Relaxed point defects in Zr15Sn14Sb2Ni16 (Fmm2)

Each is one defect in a periodic cell, named by the atoms that it adds and removes. Nearby atoms may have rearranged, and its site needn't be the most stable one. Unless it was free, the lattice is the bulk crystal's, which may come from another functional.

One Zr vacancy (Ni32Sb4Sn28Zr29), relaxed in r2SCAN:
93
Lattice="8.6565 8.6122 0 -17.313 0 0 0 0 12.2148" pbc="T T T"
Zr -8.667 0 0.006
Zr -4.329 0 0.02
Sn -10.859 2.112 0.012
Sn -2.086 2.067 0.002
Sn -6.499 2.154 0.004
Zr -12.977 4.304 0.011
Zr -4.321 4.308 0.011
Sn -2.203 6.5 0.012
Sn 2.158 6.459 0.004
Sn 6.571 6.545 0.002
Ni -14.938 0 1.503
Ni -10.834 0 1.545
Ni -10.831 4.324 1.52
Ni -6.494 4.321 1.523
Ni -2.175 4.288 1.52
Ni 2.163 4.291 1.523
Ni -6.506 0 1.562
Ni -2.275 0 1.611
Sn -0.002 0 2.879
Zr -15.121 2.151 3.033
Zr -2.162 2.15 3.047
Sn -8.653 4.347 3.029
Sn 0.003 4.266 3.029
Zr -6.464 6.461 3.033
Zr 6.495 6.462 3.047
Sb -12.919 0 3.052
Sb -4.364 0 3.079
Zr -10.813 2.197 3.067
Zr -6.528 2.17 3.065
Sn -4.335 4.291 3.055
Sn 4.321 4.322 3.055
Zr -2.156 6.415 3.067
Zr 2.129 6.442 3.065
Sn -8.66 0 3.213
Ni 0.016 2.117 4.546
Ni -8.669 2.243 4.519
Ni -0.012 6.369 4.519
Ni -8.64 6.495 4.546
Ni -12.976 2.145 4.581
Ni -4.343 2.137 4.584
Ni -4.32 6.467 4.581
Ni 4.313 6.475 4.584
Zr -17.3 0 6.1
Zr -12.979 0 6.135
Zr -4.342 0 6.128
Sn -10.735 2.061 6.121
Sn -6.583 2.058 6.115
Sn -2.164 2.147 6.105
Sn 2.165 2.156 6.096
Zr -12.986 4.301 6.099
Zr -8.661 4.3 6.088
Zr -4.329 4.311 6.099
Zr -0.005 4.312 6.088
Sn -6.492 6.456 6.096
Sn 6.493 6.465 6.105
Sn -2.078 6.552 6.121
Sn 2.073 6.554 6.115
Ni -15.154 0 7.636
Ni -10.834 4.296 7.635
Ni -6.49 4.299 7.627
Ni -2.177 4.317 7.635
Ni 2.167 4.313 7.627
Ni -10.948 0 7.729
Ni -6.37 0 7.724
Ni -2.164 0 7.652
Sn -8.658 0 9.022
Sn -8.657 4.275 9.137
Sn -0.001 4.337 9.137
Sb -13.023 0 9.239
Sb -4.297 0 9.185
Sn -0.013 0 9.241
Zr -10.826 2.135 9.184
Zr -6.504 2.145 9.167
Zr 2.133 2.141 9.16
Zr -2.143 2.174 9.179
Sn -4.344 4.303 9.156
Sn 4.313 4.309 9.156
Zr -10.8 6.438 9.179
Zr -6.524 6.471 9.16
Zr -2.17 6.478 9.184
Zr 2.152 6.467 9.167
Ni 0.003 2.211 10.643
Ni -8.654 6.402 10.643
Ni -13.024 2.129 10.724
Ni -8.665 2.136 10.687
Ni -4.319 2.145 10.692
Ni -4.368 6.483 10.724
Ni -0.009 6.476 10.687
Ni 4.337 6.467 10.692
Sn 2.089 2.118 12.189
Zr -8.684 4.297 12.209
Zr -0.027 4.316 12.209
Sn -6.568 6.494 12.189

One Ni vacancy (Ni31Sb4Sn28Zr30), relaxed in r2SCAN:
93
Lattice="8.6565 8.6122 0 -17.313 0 0 0 0 12.2148" pbc="T T T"
Zr -8.653 0 0.022
Zr -4.316 0 0.02
Sn -10.832 2.135 0.005
Sn -2.084 2.075 0.006
Sn -6.493 2.16 0
Sn -2.176 6.478 0.005
Sn 2.163 6.452 0
Sn 6.572 6.538 0.006
Zr -13.052 0 0.099
Ni -10.822 0 1.545
Ni -6.488 0 1.547
Ni -10.827 4.315 1.515
Ni -6.486 4.345 1.525
Ni -2.17 4.297 1.515
Ni 2.171 4.267 1.525
Ni -2.274 0 1.614
Sn -0.053 0 2.96
Zr -15.131 2.062 3.008
Zr -2.173 2.168 3.047
Sn -12.998 4.286 3.043
Sn -4.341 4.326 3.043
Sn 0.02 4.251 3.028
Sn -8.636 4.361 3.028
Zr -10.829 6.444 3.047
Zr -6.474 6.55 3.008
Sb -12.926 0 3.092
Sb -4.364 0 3.075
Zr -10.775 2.179 3.072
Zr -6.52 2.177 3.062
Zr -2.119 6.433 3.072
Zr 2.137 6.435 3.062
Sn -8.649 0 3.19
Ni -8.652 2.253 4.513
Ni 0.005 6.359 4.513
Ni -12.976 2.141 4.578
Ni -4.339 2.146 4.576
Ni 0.019 2.129 4.561
Ni -8.637 6.483 4.561
Ni -4.32 6.471 4.578
Ni 4.317 6.466 4.576
Zr -17.305 0 6.133
Zr -12.966 0 6.14
Zr -4.341 0 6.125
Sn -10.722 2.06 6.115
Sn -6.58 2.065 6.11
Sn -2.163 2.15 6.104
Sn -15.143 2.153 6.084
Zr -12.979 4.302 6.093
Zr -8.656 4.302 6.089
Zr -4.323 4.31 6.093
Zr 0.001 4.311 6.089
Sn -6.487 6.459 6.084
Sn 2.077 6.547 6.11
Sn 6.494 6.463 6.104
Sn -2.066 6.552 6.115
Ni -15.145 0 7.649
Ni -10.824 4.296 7.626
Ni -6.487 4.302 7.62
Ni -2.167 4.316 7.626
Ni 2.17 4.31 7.62
Ni -10.948 0 7.731
Ni -6.372 0 7.721
Ni -2.161 0 7.654
Sn -8.657 0 9.039
Sn -8.657 4.276 9.136
Sn 0 4.336 9.136
Sb -13.016 0 9.209
Sb -4.296 0 9.184
Zr -10.82 2.149 9.164
Zr -6.499 2.148 9.158
Zr -2.135 2.168 9.175
Zr 2.142 2.162 9.151
Sn -4.331 4.308 9.151
Sn 4.325 4.304 9.151
Zr -10.792 6.444 9.175
Zr -6.515 6.45 9.151
Zr -2.163 6.464 9.164
Zr 2.158 6.464 9.158
Sn -17.308 0 9.266
Ni 0.008 2.225 10.638
Ni -8.648 6.387 10.638
Ni -13.001 2.119 10.706
Ni -8.662 2.138 10.691
Ni -4.315 2.143 10.691
Ni -4.344 6.493 10.706
Ni -0.005 6.474 10.691
Ni 4.341 6.469 10.691
Sn 2.072 2.106 12.181
Zr -12.972 4.309 12.205
Zr -8.676 4.307 12.207
Zr -4.316 4.303 12.205
Zr -0.019 4.305 12.207
Sn -6.585 6.506 12.181

One Sn vacancy (Ni32Sb4Sn27Zr30), relaxed in r2SCAN:
93
Lattice="8.6565 8.6122 0 -17.313 0 0 0 0 12.2148" pbc="T T T"
Zr -12.982 0 0.031
Zr -8.656 0 0.009
Zr -4.331 0 0.031
Sn -15.216 2.052 0.016
Sn -2.097 2.052 0.016
Sn -10.812 2.16 0.007
Sn -6.501 2.16 0.007
Sn -2.156 6.452 0.007
Sn 2.156 6.452 0.007
Sn -6.559 6.56 0.016
Sn 6.559 6.56 0.016
Ni -10.823 4.325 1.516
Ni -6.49 4.325 1.516
Ni -2.167 4.288 1.516
Ni 2.167 4.288 1.516
Ni -15.02 0 1.62
Ni -10.818 0 1.551
Ni -6.495 0 1.551
Ni -2.293 0 1.62
Sn 0 0 2.909
Sn -8.656 4.336 3.021
Sn -4.328 4.306 3.045
Sn 0 4.276 3.021
Sn 4.328 4.306 3.045
Sb -12.947 0 3.091
Sb -4.366 0 3.091
Zr -15.152 2.146 3.059
Zr -2.161 2.146 3.059
Zr -10.795 2.171 3.073
Zr -6.518 2.171 3.073
Zr -2.138 6.441 3.073
Zr 2.138 6.441 3.073
Zr -6.495 6.466 3.059
Zr 6.495 6.466 3.059
Sn -8.656 0 3.168
Ni -8.656 2.228 4.528
Ni 0 6.384 4.528
Ni -12.98 2.139 4.595
Ni -4.333 2.139 4.595
Ni 0 2.131 4.576
Ni -8.656 6.481 4.576
Ni -4.323 6.473 4.595
Ni 4.323 6.473 4.595
Zr 0 0 6.078
Sn -10.742 2.059 6.117
Sn -6.571 2.059 6.117
Sn -2.145 2.168 6.115
Sn 2.145 2.168 6.115
Zr -8.656 4.281 6.086
Zr -4.328 4.306 6.098
Zr 0 4.331 6.086
Zr 4.328 4.306 6.098
Sn -10.802 6.444 6.115
Sn -6.511 6.444 6.115
Sn -2.085 6.554 6.117
Sn 2.085 6.554 6.117
Zr -13.007 0 6.155
Zr -4.306 0 6.155
Ni -15.143 0 7.648
Ni -2.17 0 7.648
Ni -10.83 4.303 7.637
Ni -6.483 4.303 7.637
Ni -2.174 4.309 7.637
Ni 2.174 4.309 7.637
Ni -10.954 0 7.737
Ni -6.359 0 7.737
Sn -8.656 0 9.033
Sn -8.656 4.286 9.114
Sn 0 4.326 9.114
Sb -13.024 0 9.211
Sb -4.289 0 9.211
Zr -10.817 2.149 9.165
Zr -6.496 2.149 9.165
Zr -2.15 2.181 9.177
Zr 2.15 2.181 9.177
Sn -4.328 4.306 9.153
Sn 4.328 4.306 9.153
Zr -10.807 6.432 9.177
Zr -6.506 6.432 9.177
Zr -2.16 6.463 9.165
Zr 2.16 6.463 9.165
Ni -12.999 2.143 10.685
Ni -8.656 2.148 10.676
Ni -4.314 2.143 10.685
Ni 0 2.261 10.668
Ni -8.656 6.351 10.668
Ni -4.342 6.469 10.685
Ni 0 6.464 10.676
Ni 4.342 6.469 10.685
Zr -4.328 4.306 12.206
Zr 0 4.26 12.172
Zr 4.328 4.306 12.206
Zr -8.656 4.353 12.172

One Sb vacancy (Ni32Sb3Sn28Zr30), relaxed in r2SCAN:
93
Lattice="8.6565 8.6122 0 -17.313 0 0 0 0 12.2148" pbc="T T T"
Zr -4.321 0 0.019
Sn -2.092 2.075 0.005
Sn -10.845 2.15 0.01
Sn -6.496 2.153 0.007
Zr -8.673 4.306 0.006
Zr -0.016 4.306 0.006
Sn -2.189 6.462 0.01
Sn 2.16 6.459 0.007
Sn 6.564 6.537 0.005
Zr -13.047 0 0.101
Zr -8.684 0 0.055
Ni -15.417 0 1.329
Ni -10.797 0 1.55
Ni -10.819 4.313 1.524
Ni -6.484 4.336 1.525
Ni -2.163 4.299 1.524
Ni 2.172 4.276 1.525
Ni -6.494 0 1.56
Ni -2.261 0 1.602
Sn -0.056 0 3.012
Zr -15.129 2.06 3.009
Sn 0.025 4.25 3.034
Sn -12.995 4.283 3.024
Sn -4.339 4.329 3.024
Sn -8.632 4.362 3.034
Zr -6.473 6.552 3.009
Sb -4.357 0 3.077
Zr -10.777 2.166 3.079
Zr -6.515 2.175 3.068
Zr -2.17 2.169 3.053
Zr -10.827 6.443 3.053
Zr -2.121 6.446 3.079
Zr 2.141 6.437 3.068
Sn -8.649 0 3.241
Ni -8.653 2.259 4.512
Ni 0.004 6.353 4.512
Ni -12.959 2.149 4.595
Ni 0.015 2.132 4.569
Ni -4.336 2.153 4.578
Ni -8.641 6.481 4.569
Ni -4.303 6.463 4.595
Ni 4.32 6.459 4.578
Zr -12.952 0 6.124
Zr -4.341 0 6.123
Zr 0.001 0 6.129
Sn -10.688 2.028 6.116
Sn -15.154 2.135 6.082
Sn -6.569 2.074 6.115
Sn -2.165 2.158 6.109
Zr -12.972 4.264 6.073
Zr -8.651 4.303 6.095
Zr -4.315 4.348 6.073
Zr 0.005 4.31 6.095
Sn -10.821 6.455 6.109
Sn -6.497 6.477 6.082
Sn 2.087 6.538 6.115
Sn -2.032 6.584 6.116
Ni -15.129 0 7.648
Ni -10.814 4.288 7.626
Ni -6.483 4.312 7.623
Ni -2.158 4.324 7.626
Ni 2.174 4.3 7.623
Ni -10.95 0 7.732
Ni -6.373 0 7.723
Ni -2.17 0 7.655
Sn -8.653 0 9.054
Zr 2.157 2.155 9.147
Sn -12.981 4.304 9.145
Sn -8.65 4.288 9.146
Sn -4.324 4.308 9.145
Sn 0.007 4.324 9.146
Zr -6.5 6.457 9.147
Sb -13.007 0 9.211
Sb -4.303 0 9.182
Sn 0.001 0 9.239
Zr -10.812 2.151 9.167
Zr -6.499 2.151 9.161
Zr -2.142 2.163 9.176
Zr -10.799 6.449 9.176
Zr -2.155 6.461 9.167
Zr 2.158 6.461 9.161
Ni -12.991 2.125 10.7
Ni -8.662 2.144 10.699
Ni -4.318 2.139 10.686
Ni 0.013 2.189 10.66
Ni -8.644 6.423 10.66
Ni -4.334 6.488 10.7
Ni -0.006 6.468 10.699
Ni 4.339 6.474 10.686
Sn 2.125 2.16 12.178
Zr -12.968 4.319 12.202
Zr -4.312 4.293 12.202
Sn -6.531 6.452 12.178
